Relaxed structures from a DFT study of these cases:
- Br in place of one Si atom in the top plane of the Si-terminated TaSi2(10-12) surface
- Br in place of one Si atom 0.4 Å below the Si-terminated TaSi2(10-12) surface
- Br in place of one Si atom 4.2 Å below the Si-terminated TaSi2(10-12) surface

They can include metastable forms, forms that only their symmetry keeps from distorting, and reference structures, such as a clean host or a free molecule. Many lattices were held, and may come from another functional. Learned potentials proposed many of the starting structures, and made any amorphous part.

A slab (1 Br, 51 Si and 24 Ta atoms), relaxed in rev-vdW-DF2 with the first 24 atoms held:
76
Lattice="9.6002 0 0 0 10.607 0 0 0 23.9" pbc="T T F"
Si 1.147 6.573 5.538
Si 5.947 6.573 5.538
Si 3.547 10.157 5.5
Si 8.347 10.157 5.5
Si 2.4 2.47 5.988
Si 7.2 2.47 5.988
Si 3.654 5.536 6.361
Si 8.454 5.536 6.361
Ta 1.2 9.047 6.38
Ta 6 9.047 6.38
Ta 0 1.433 6.81
Ta 4.8 1.433 6.81
Ta 1.2 4.425 7.24
Ta 6 4.425 7.24
Si 3.654 7.937 7.259
Si 8.454 7.937 7.259
Si 2.4 0.395 7.632
Si 7.2 0.395 7.632
Si 3.547 3.315 8.12
Si 8.347 3.315 8.12
Si 1.147 6.899 8.082
Si 5.947 6.899 8.082
Si 0 9.819 8.569
Si 4.8 9.819 8.569
Si 1.254 2.266 8.925
Si 6.051 2.265 8.931
Ta 3.589 5.787 8.984
Ta 8.388 5.785 8.971
Ta 2.39 8.768 9.413
Ta 7.189 8.768 9.412
Ta 3.597 1.166 9.833
Ta 8.4 1.164 9.829
Si 1.248 4.67 9.824
Si 6.038 4.673 9.828
Si 4.79 7.748 10.218
Si 9.594 7.747 10.224
Si 1.135 0.055 10.709
Si 5.939 0.057 10.714
Si 8.346 3.649 10.682
Si 3.542 3.655 10.713
Si 7.183 6.57 11.146
Si 2.38 6.567 11.168
Ta 1.204 2.545 11.541
Si 8.456 9.645 11.546
Ta 5.994 2.543 11.555
Si 3.651 9.641 11.554
Ta 0.003 5.547 11.96
Ta 4.8 5.566 11.982
Si 3.652 1.451 12.442
Si 8.48 1.462 12.438
Ta 1.186 8.508 12.433
Ta 5.979 8.52 12.403
Si 7.189 4.51 12.776
Si 2.366 4.49 12.875
Si 1.159 0.384 13.278
Si 5.954 0.362 13.327
Si 3.527 7.424 13.296
Si 8.334 7.418 13.261
Si 0.004 3.314 13.783
Si 4.814 3.275 13.813
Ta 3.569 9.894 14.133
Ta 8.345 9.894 14.114
Si 1.2 6.379 14.269
Si 6.03 6.433 14.287
Ta 7.196 2.298 14.479
Ta 2.381 2.268 14.555
Ta 3.675 5.278 14.943
Ta 8.386 5.284 14.871
Si 6.013 8.918 15.046
Si 1.178 9.046 15.07
Si 0.116 1.143 15.355
Si 4.9 1.232 15.355
Si 6.052 4.355 15.714
Si 3.952 7.702 15.69
Si 8.762 7.698 15.653
Br 2.414 3.796 16.736

A slab (1 Br, 51 Si and 24 Ta atoms), relaxed in rev-vdW-DF2 with the first 24 atoms held:
76
Lattice="9.6002 0 0 0 10.607 0 0 0 23.9" pbc="T T F"
Si 1.147 6.573 5.538
Si 5.947 6.573 5.538
Si 3.547 10.157 5.5
Si 8.347 10.157 5.5
Si 2.4 2.47 5.988
Si 7.2 2.47 5.988
Si 3.654 5.536 6.361
Si 8.454 5.536 6.361
Ta 1.2 9.047 6.38
Ta 6 9.047 6.38
Ta 0 1.433 6.81
Ta 4.8 1.433 6.81
Ta 1.2 4.425 7.24
Ta 6 4.425 7.24
Si 3.654 7.937 7.259
Si 8.454 7.937 7.259
Si 2.4 0.395 7.632
Si 7.2 0.395 7.632
Si 3.547 3.315 8.12
Si 8.347 3.315 8.12
Si 1.147 6.899 8.082
Si 5.947 6.899 8.082
Si 0 9.819 8.569
Si 4.8 9.819 8.569
Si 1.25 2.258 8.933
Si 6.052 2.26 8.929
Ta 3.584 5.789 8.976
Ta 8.384 5.786 8.97
Ta 2.384 8.769 9.41
Ta 7.188 8.773 9.406
Ta 3.594 1.161 9.82
Si 1.239 4.661 9.828
Si 6.042 4.668 9.824
Ta 8.397 1.163 9.857
Si 9.582 7.75 10.208
Si 4.789 7.752 10.21
Si 1.134 0.052 10.748
Si 5.934 0.052 10.723
Si 3.547 3.65 10.686
Si 8.346 3.652 10.69
Si 2.372 6.571 11.143
Si 7.184 6.569 11.147
Ta 6.008 2.535 11.549
Si 3.642 9.636 11.545
Ta 1.207 2.542 11.551
Si 8.439 9.626 11.564
Ta 9.599 5.548 11.986
Ta 4.8 5.572 11.957
Si 3.648 1.43 12.407
Ta 1.174 8.516 12.385
Ta 5.978 8.519 12.401
Si 8.459 1.424 12.487
Si 2.38 4.528 12.772
Si 7.169 4.525 12.77
Si 3.524 7.418 13.253
Si 8.331 7.411 13.274
Si 5.941 0.355 13.358
Si 1.117 0.342 13.499
Si 0.001 3.273 13.785
Si 4.774 3.302 13.76
Ta 3.541 9.88 14.113
Ta 8.341 9.856 14.148
Si 1.177 6.408 14.307
Si 5.975 6.411 14.283
Ta 2.439 2.333 14.444
Ta 7.129 2.347 14.497
Ta 8.382 5.237 14.915
Ta 3.585 5.267 14.905
Si 5.971 8.844 15.034
Si 1.203 8.858 15.014
Si 4.769 1.323 15.324
Si 1.179 4.333 15.701
Si 5.927 4.353 15.712
Si 3.849 7.689 15.672
Si 8.647 7.673 15.69
Br 8.384 0.892 16.294

A slab (1 Br, 51 Si and 24 Ta atoms), relaxed in rev-vdW-DF2 with the first 24 atoms held:
76
Lattice="9.6002 0 0 0 10.607 0 0 0 23.9" pbc="T T F"
Si 1.147 6.573 5.538
Si 5.947 6.573 5.538
Si 3.547 10.157 5.5
Si 8.347 10.157 5.5
Si 2.4 2.47 5.988
Si 7.2 2.47 5.988
Si 3.654 5.536 6.361
Si 8.454 5.536 6.361
Ta 1.2 9.047 6.38
Ta 6 9.047 6.38
Ta 0 1.433 6.81
Ta 4.8 1.433 6.81
Ta 1.2 4.425 7.24
Ta 6 4.425 7.24
Si 3.654 7.937 7.259
Si 8.454 7.937 7.259
Si 2.4 0.395 7.632
Si 7.2 0.395 7.632
Si 3.547 3.315 8.12
Si 8.347 3.315 8.12
Si 1.147 6.899 8.082
Si 5.947 6.899 8.082
Si 0 9.819 8.569
Si 4.8 9.819 8.569
Si 1.243 2.259 8.944
Si 6.05 2.263 8.925
Ta 3.596 5.786 8.971
Ta 8.396 5.784 8.979
Ta 2.389 8.771 9.408
Ta 7.191 8.775 9.409
Ta 8.387 1.148 9.845
Ta 3.591 1.165 9.826
Si 1.254 4.674 9.818
Si 6.043 4.667 9.824
Si 4.784 7.753 10.208
Si 9.586 7.763 10.224
Si 1.133 0.048 10.702
Si 5.933 0.045 10.721
Si 8.4 3.622 10.709
Si 3.541 3.66 10.693
Si 2.384 6.579 11.155
Si 7.175 6.561 11.152
Ta 6.002 2.536 11.53
Ta 1.222 2.513 11.556
Si 3.642 9.64 11.553
Si 8.431 9.662 11.586
Ta 9.595 5.603 11.916
Ta 4.8 5.558 11.972
Si 3.684 1.418 12.419
Ta 1.168 8.533 12.444
Ta 5.973 8.505 12.388
Si 8.452 1.485 12.479
Si 2.284 4.509 12.806
Si 7.274 4.468 12.752
Si 5.984 0.343 13.342
Si 1.072 0.45 13.259
Si 3.532 7.413 13.266
Si 8.316 7.404 13.273
Si 4.81 3.332 13.743
Ta 3.574 9.875 14.134
Si 1.167 6.329 14.23
Ta 8.39 9.841 14.184
Si 6.02 6.409 14.281
Ta 2.429 2.358 14.45
Ta 7.153 2.356 14.525
Ta 8.419 5.163 14.905
Ta 3.587 5.25 14.918
Si 5.934 8.788 15.011
Si 1.225 8.74 15.121
Si 4.783 1.371 15.256
Si 1.242 0.464 15.634
Si 1.167 4.362 15.679
Si 5.954 4.392 15.712
Si 8.609 7.601 15.706
Si 3.652 7.689 15.695
Br 8.081 0.815 16.428

A slab (1 Br, 51 Si and 24 Ta atoms), relaxed in rev-vdW-DF2 with the first 24 atoms held:
76
Lattice="9.6002 0 0 0 10.607 0 0 0 23.9" pbc="T T F"
Si 1.147 6.573 5.538
Si 5.947 6.573 5.538
Si 3.547 10.157 5.5
Si 8.347 10.157 5.5
Si 2.4 2.47 5.988
Si 7.2 2.47 5.988
Si 3.654 5.536 6.361
Si 8.454 5.536 6.361
Ta 1.2 9.047 6.38
Ta 6 9.047 6.38
Ta 0 1.433 6.81
Ta 4.8 1.433 6.81
Ta 1.2 4.425 7.24
Ta 6 4.425 7.24
Si 3.654 7.937 7.259
Si 8.454 7.937 7.259
Si 2.4 0.395 7.632
Si 7.2 0.395 7.632
Si 3.547 3.315 8.12
Si 8.347 3.315 8.12
Si 1.147 6.899 8.082
Si 5.947 6.899 8.082
Si 0 9.819 8.569
Si 4.8 9.819 8.569
Si 1.244 2.261 8.937
Si 6.046 2.268 8.931
Ta 3.601 5.784 8.972
Ta 8.39 5.787 8.981
Ta 2.391 8.772 9.409
Ta 7.19 8.776 9.412
Ta 3.594 1.162 9.822
Ta 8.39 1.156 9.836
Si 1.253 4.671 9.82
Si 6.048 4.67 9.829
Si 4.788 7.752 10.217
Si 9.59 7.76 10.22
Si 1.138 0.058 10.68
Si 5.935 0.058 10.72
Si 8.386 3.623 10.719
Si 3.528 3.659 10.697
Si 2.392 6.557 11.149
Si 7.166 6.569 11.157
Ta 1.223 2.513 11.534
Ta 6.01 2.551 11.551
Si 3.657 9.642 11.558
Si 8.44 9.675 11.574
Ta 9.576 5.588 11.926
Ta 4.793 5.544 11.988
Si 3.693 1.424 12.418
Ta 1.203 8.532 12.409
Ta 5.983 8.523 12.396
Si 8.48 1.488 12.469
Si 7.27 4.475 12.793
Si 2.293 4.407 12.891
Si 1.107 0.452 13.211
Si 8.349 7.466 13.238
Si 3.527 7.431 13.276
Si 6.008 0.38 13.356
Si 4.807 3.313 13.794
Si 1.259 6.296 14.008
Ta 3.536 9.918 14.163
Ta 8.443 9.873 14.176
Si 6.017 6.465 14.267
Ta 2.477 2.239 14.511
Ta 7.195 2.382 14.491
Ta 3.639 5.336 14.91
Ta 8.384 5.333 14.918
Si 6.016 9.008 15.025
Si 1.219 8.636 15.083
Si 4.906 1.367 15.349
Si 1.083 0.338 15.594
Br 9.594 3.136 15.622
Si 5.945 4.427 15.705
Si 8.376 7.722 15.674
Si 4.003 7.756 15.686
Si 1.098 6.472 16.312

A slab (1 Br, 51 Si and 24 Ta atoms), relaxed in rev-vdW-DF2 with the first 24 atoms held:
76
Lattice="9.6002 0 0 0 10.607 0 0 0 23.9" pbc="T T F"
Si 1.147 6.573 5.538
Si 5.947 6.573 5.538
Si 3.547 10.157 5.5
Si 8.347 10.157 5.5
Si 2.4 2.47 5.988
Si 7.2 2.47 5.988
Si 3.654 5.536 6.361
Si 8.454 5.536 6.361
Ta 1.2 9.047 6.38
Ta 6 9.047 6.38
Ta 0 1.433 6.81
Ta 4.8 1.433 6.81
Ta 1.2 4.425 7.24
Ta 6 4.425 7.24
Si 3.654 7.937 7.259
Si 8.454 7.937 7.259
Si 2.4 0.395 7.632
Si 7.2 0.395 7.632
Si 3.547 3.315 8.12
Si 8.347 3.315 8.12
Si 1.147 6.899 8.082
Si 5.947 6.899 8.082
Si 0 9.819 8.569
Si 4.8 9.819 8.569
Si 1.257 2.282 8.926
Si 6.065 2.272 8.933
Ta 3.589 5.785 8.981
Ta 8.367 5.78 8.973
Ta 2.386 8.761 9.43
Ta 7.182 8.76 9.408
Ta 3.607 1.175 9.828
Ta 8.392 1.173 9.839
Si 1.247 4.678 9.833
Si 6.028 4.673 9.836
Si 0.096 7.616 10.148
Si 4.786 7.754 10.215
Si 1.281 0.143 10.675
Si 5.869 0.075 10.705
Si 3.545 3.656 10.706
Si 8.346 3.684 10.692
Si 2.397 6.563 11.176
Si 7.166 6.559 11.167
Ta 1.183 2.569 11.571
Ta 6.011 2.553 11.577
Si 3.642 9.638 11.564
Br 8.471 9.66 11.571
Ta 0.001 5.601 11.986
Ta 4.802 5.579 11.985
Ta 1.174 8.532 12.41
Ta 5.931 8.509 12.429
Si 3.671 1.453 12.451
Si 8.466 1.688 12.488
Si 2.373 4.532 12.812
Si 7.177 4.54 12.827
Si 3.51 7.419 13.298
Si 1.174 0.366 13.384
Si 5.94 0.376 13.403
Si 8.28 7.368 13.375
Si 4.795 3.293 13.834
Si 0.012 3.335 13.886
Ta 3.569 9.877 14.134
Ta 8.381 9.887 14.147
Si 1.175 6.442 14.325
Si 5.961 6.435 14.339
Ta 2.382 2.322 14.508
Ta 7.177 2.325 14.553
Ta 3.585 5.271 14.946
Ta 8.385 5.281 14.974
Si 1.204 8.909 15.061
Si 5.992 8.917 15.074
Si 0.044 1.275 15.372
Si 4.822 1.296 15.389
Si 3.879 7.701 15.707
Si 1.183 4.389 15.769
Si 5.954 4.373 15.751
Si 8.719 7.716 15.753
